Relaxed structures: Fm-3m ErSb(100) on I-42d CuGaTe2(110)

8 cells of ErSb(100) on 3 of CuGaTe2(110), with [010] along [001]; the film is strained by +4.0% and −2.2% in the plane and +0.1% along its normal. The learned potential PET-MAD placed the film on the substrate, for up to three pairs of terminations. DFT then relaxed up to 6 Å on each side of the interface, with the rest of the substrate held and the rest of the film rigid, and the same atoms of each slab alone.

The interface (33 Cu, 32 Er, 33 Ga, 32 Sb and 66 Te atoms), relaxed in r2SCAN+rVV10:
196
Lattice="-9.7651 6.925 0 -2.4839 -13.85 0 0 0 48" pbc="T T F"
Te -7.486 -7.74 7.138
Te -9.913 -0.815 7.138
Te -2.575 -0.815 7.138
Te -2.572 -11.148 7.42
Te -4.999 -4.223 7.42
Te -7.426 2.702 7.42
Cu -7.719 -10.028 8.112
Ga -5.391 -6.717 8.082
Cu -10.146 -3.103 8.112
Cu -2.808 -3.103 8.112
Ga -7.818 0.208 8.082
Ga -0.48 0.208 8.082
Cu -8.391 -7.014 9.433
Cu -10.818 -0.089 9.433
Cu -3.48 -0.089 9.433
Ga -3.725 -10.325 9.618
Te -8.586 -4.406 9.584
Te -1.248 -4.406 9.584
Ga -6.152 -3.4 9.618
Te -3.675 2.519 9.584
Ga -8.579 3.525 9.618
Te -10.922 -7.702 9.676
Te -3.584 -7.702 9.676
Te -6.011 -0.777 9.676
Cu -2.484 -13.836 11.727
Te -7.332 -7.767 11.667
Cu -4.911 -6.911 11.727
Ga -9.792 -3.484 11.731
Ga -2.454 -3.484 11.731
Te -9.759 -0.842 11.667
Te -2.421 -0.842 11.667
Cu -7.338 0.014 11.727
Ga -4.881 3.441 11.731
Te -2.518 -11.274 11.782
Te -4.945 -4.349 11.782
Te -7.372 2.576 11.782
Te -3.719 -7.83 13.806
Te -6.146 -0.905 13.806
Te -8.573 6.019 13.806
Te -6.118 -11.213 13.904
Cu -3.697 -10.387 13.855
Ga -8.58 -6.925 13.855
Ga -1.242 -6.925 13.855
Te -8.545 -4.288 13.904
Te -1.207 -4.288 13.904
Cu -6.125 -3.462 13.855
Ga -3.669 0 13.855
Cu -8.552 3.462 13.855
Te -2.449 -11.213 15.928
Te -4.876 -4.288 15.928
Te -7.303 2.637 15.928
Te -7.388 -7.83 16.026
Ga -4.911 -6.925 15.977
Cu -9.794 -3.462 15.977
Cu -2.455 -3.462 15.977
Te -9.815 -0.905 16.026
Te -2.477 -0.905 16.026
Ga -7.338 0 15.977
Ga 0 0 15.977
Cu -4.883 3.462 15.977
Ga -3.697 -10.387 18.1
Te -11 -7.751 18.148
Te -3.662 -7.751 18.148
Cu -8.58 -6.925 18.1
Cu -1.242 -6.925 18.1
Te -8.601 -4.368 18.051
Te -1.263 -4.368 18.051
Ga -6.125 -3.462 18.1
Te -6.089 -0.826 18.148
Cu -3.669 0 18.1
Te -3.69 2.557 18.051
Ga -8.552 3.462 18.1
Te -7.331 -7.751 20.173
Cu -4.911 -6.925 20.222
Ga -9.794 -3.462 20.222
Ga -2.455 -3.462 20.222
Te -9.758 -0.826 20.173
Te -2.42 -0.826 20.173
Cu -7.338 0 20.222
Cu 0 0 20.222
Ga -4.883 3.462 20.222
Te -2.505 -11.293 20.271
Te -4.932 -4.368 20.271
Te -7.359 2.557 20.271
Cu -3.697 -10.387 22.344
Te -3.719 -7.83 22.296
Ga -8.58 -6.925 22.344
Ga -1.242 -6.925 22.344
Cu -6.125 -3.462 22.344
Te -6.146 -0.905 22.296
Ga -3.669 0 22.344
Cu -8.552 3.462 22.344
Te -8.573 6.019 22.296
Te -6.118 -11.213 22.393
Te -8.545 -4.288 22.393
Te -1.207 -4.288 22.393
Te -4.842 -4.316 24.342
Te -2.469 -11.198 24.429
Cu -2.468 -3.425 24.417
Ga -7.384 -0.003 24.439
Te -7.284 2.618 24.375
Cu -7.359 -10.376 24.471
Te -7.383 -7.829 24.544
Ga -4.879 -6.954 24.532
Ga -12.203 -6.912 24.528
Cu -9.801 -3.501 24.494
Te -9.849 -0.927 24.514
Te -2.452 -0.888 24.476
Ga -6.144 -3.481 26.443
Cu -3.722 0.123 26.398
Ga -8.695 3.442 26.415
Cu -1.301 -6.83 26.505
Te -8.55 -4.423 26.547
Te -1.383 -4.291 26.524
Te -6.153 -11.213 26.584
Cu -8.566 -6.996 26.648
Te -6.092 -0.826 26.576
Ga -3.636 -10.396 26.675
Te -8.521 6.021 26.749
Te -3.67 -7.749 26.8
Cu -7.729 0.141 28.213
Te -11.743 -4.759 28.349
Te -2.633 -0.605 28.535
Te -4.961 -4.315 28.552
Te -7.47 2.631 28.619
Ga -9.548 -3.29 28.718
Te -10.013 -0.745 28.662
Te -7.202 -7.876 28.765
Ga -4.918 3.263 28.825
Ga -2.313 -3.289 28.91
Cu -4.861 -6.851 28.975
Cu -0.151 -0.266 28.963
Sb -8.408 -7.196 31.287
Er -10.925 -5.451 31.345
Sb -8.782 -3.057 31.333
Sb -5.056 2.272 31.35
Sb -3.878 -6.444 31.394
Er -6.205 -4.566 31.401
Er -2.665 0.448 31.381
Sb -9.958 5.684 31.39
Sb -3.493 -10.596 31.462
Er -5.81 -8.852 31.539
Sb -4.572 -2.009 31.53
Er -11.215 -1.186 31.522
Er -7.036 -0.334 31.476
Er -7.681 3.848 31.534
Sb -9.473 1.404 31.581
Er -2.1 -3.809 31.697
Sb -10.637 -5.538 34.44
Er -3.336 -10.731 34.486
Sb -5.784 -8.98 34.549
Er -8.191 -7.261 34.524
Er -3.943 -6.405 34.489
Sb -6.38 -4.683 34.508
Er -8.825 -2.971 34.481
Er -4.535 -2.043 34.512
Er -0.235 -1.17 34.463
Sb -6.982 -0.326 34.504
Sb -2.682 0.539 34.52
Er -9.422 1.388 34.543
Er -5.104 2.281 34.504
Sb -1.48 -8.145 34.557
Sb -2.1 -3.784 34.639
Sb -7.538 4.009 34.551
Sb -3.325 -10.723 37.524
Sb -8.207 -7.26 37.524
Sb -3.925 -6.394 37.524
Sb -8.807 -2.932 37.524
Sb -4.524 -2.066 37.524
Sb -0.241 -1.201 37.524
Sb -9.407 1.396 37.524
Sb -5.124 2.262 37.524
Er -5.764 -8.99 37.613
Er -1.481 -8.124 37.613
Er -10.646 -5.527 37.613
Er -6.363 -4.662 37.613
Er -2.081 -3.796 37.613
Er -6.963 -0.333 37.613
Er -2.68 0.532 37.613
Er -7.563 3.995 37.613
Er -3.328 -10.72 40.516
Er -8.21 -7.258 40.516
Er -3.927 -6.392 40.516
Er -8.81 -2.93 40.516
Er -4.527 -2.064 40.516
Er -0.244 -1.198 40.516
Er -9.409 1.399 40.516
Er -5.127 2.264 40.516
Sb -5.767 -8.989 40.78
Sb -1.485 -8.123 40.78
Sb -10.65 -5.527 40.78
Sb -6.367 -4.661 40.78
Sb -2.084 -3.795 40.78
Sb -6.967 -0.333 40.78
Sb -2.684 0.533 40.78
Sb -7.566 3.995 40.78

The strained slab of Fm-3m ErSb(100) alone (32 Er and 32 Sb atoms), relaxed in r2SCAN+rVV10:
64
Lattice="-9.7651 6.925 0 -2.4839 -13.85 0 0 0 23.04" pbc="T T F"
Sb -3.34 -10.717 6.833
Sb -8.222 -7.255 6.833
Sb -3.939 -6.389 6.833
Sb -8.822 -2.927 6.833
Sb -4.539 -2.061 6.833
Sb -0.256 -1.196 6.833
Sb -9.421 1.401 6.833
Sb -5.139 2.267 6.833
Er -5.781 -8.986 7.092
Er -1.498 -8.12 7.092
Er -10.663 -5.524 7.092
Er -6.381 -4.658 7.092
Er -2.098 -3.792 7.092
Er -6.98 -0.33 7.092
Er -2.697 0.536 7.092
Er -7.58 3.998 7.092
Er -3.338 -10.718 9.955
Er -8.22 -7.256 9.955
Er -3.937 -6.39 9.955
Er -8.82 -2.928 9.955
Er -4.537 -2.062 9.955
Er -0.254 -1.196 9.955
Er -9.419 1.401 9.955
Er -5.136 2.266 9.955
Sb -5.779 -8.987 10.058
Sb -1.496 -8.122 10.058
Sb -10.662 -5.525 10.058
Sb -6.379 -4.659 10.058
Sb -2.096 -3.793 10.058
Sb -6.978 -0.331 10.058
Sb -2.696 0.535 10.058
Sb -7.578 3.997 10.058
Sb -3.336 -10.721 13.022
Sb -8.219 -7.258 13.022
Sb -3.936 -6.393 13.022
Sb -8.818 -2.93 13.022
Sb -4.535 -2.065 13.022
Sb -0.253 -1.199 13.022
Sb -9.418 1.398 13.022
Sb -5.135 2.263 13.022
Er -5.775 -8.988 13.11
Er -1.492 -8.123 13.11
Er -10.658 -5.526 13.11
Er -6.375 -4.66 13.11
Er -2.092 -3.794 13.11
Er -6.974 -0.332 13.11
Er -2.692 0.534 13.11
Er -7.574 3.996 13.11
Er -3.339 -10.719 16.014
Er -8.221 -7.256 16.014
Er -3.938 -6.391 16.014
Er -8.821 -2.928 16.014
Er -4.538 -2.062 16.014
Er -0.255 -1.197 16.014
Er -9.421 1.4 16.014
Er -5.138 2.266 16.014
Sb -5.779 -8.988 16.278
Sb -1.496 -8.122 16.278
Sb -10.661 -5.525 16.278
Sb -6.378 -4.66 16.278
Sb -2.095 -3.794 16.278
Sb -6.978 -0.331 16.278
Sb -2.695 0.534 16.278
Sb -7.578 3.997 16.278
